Relaxed surfaces of CdAlAsS (R3m)

Miller indices refer to the conventional cell with roughly a = 4.1 Å, c = 20.1 Å. A slab's termination, or an adsorbate's site, needn't be the most stable one. Unless it was free, the lattice is the bulk crystal's, which may come from another functional.

A (11-20) slab (7 Al, 7 As, 7 Cd and 7 S atoms), relaxed in r2SCAN:
28
Lattice="7.0248 0 0 2.3416 6.6954 0 0 0 26.5474" pbc="T T F"
S 4.704 1.085 7.041
As 2.25 3.974 6.975
Cd 9.149 6.458 7.574
Al 4.38 3.177 7.698
Cd 3.556 0.056 9.092
Al 1.267 3.357 9.132
S 1.213 1.063 9.22
As 5.945 4.152 9.253
S 4.727 1.079 11.206
As 2.381 4.103 11.228
Cd 0.049 0.009 11.267
Al 4.736 3.374 11.272
Cd 3.589 0.048 13.274
S 1.228 1.069 13.274
Al 1.231 3.359 13.274
As 5.921 4.139 13.274
Cd 0.049 0.009 15.28
S 4.727 1.079 15.341
Al 4.736 3.374 15.276
As 2.381 4.103 15.319
S 1.213 1.063 17.327
As 5.945 4.152 17.294
Al 1.267 3.357 17.415
Cd 3.556 0.056 17.455
Al 4.38 3.177 18.849
Cd 9.149 6.458 18.973
S 4.704 1.085 19.506
As 2.25 3.974 19.573

A (01-18) slab (7 Al, 7 As, 7 Cd and 7 S atoms), relaxed in r2SCAN with the first 12 atoms held:
28
Lattice="4.0558 0 0 0 11.5134 0 0 0 26.8804" pbc="T T F"
Al 2.028 3.053 11.34
As 0 4.446 11.275
Cd 2.028 8.813 11.345
S 0 10.377 11.52
As 2.028 1.588 13.318
Al 0 0.196 13.383
Cd 0 5.956 13.387
S 2.028 7.52 13.563
Cd 2.028 3.098 15.43
Al 2.028 8.852 15.426
As 0 10.244 15.36
S 0 4.663 15.605
As 0 10.257 6.968
S 0 4.797 7.271
Al 2.028 9.151 7.693
Cd 2.028 3.512 7.834
Cd 0 0.053 9.218
As 2.028 7.29 9.243
Al 0 5.925 9.28
S 2.028 1.68 9.479
As 2.028 7.386 17.385
Al 0 6.011 17.504
Cd 0 0.095 17.633
S 2.028 1.754 17.63
Al 2.028 3.563 18.937
Cd 2.028 9.208 19.234
As 0 4.696 19.586
S 0 10.489 19.872
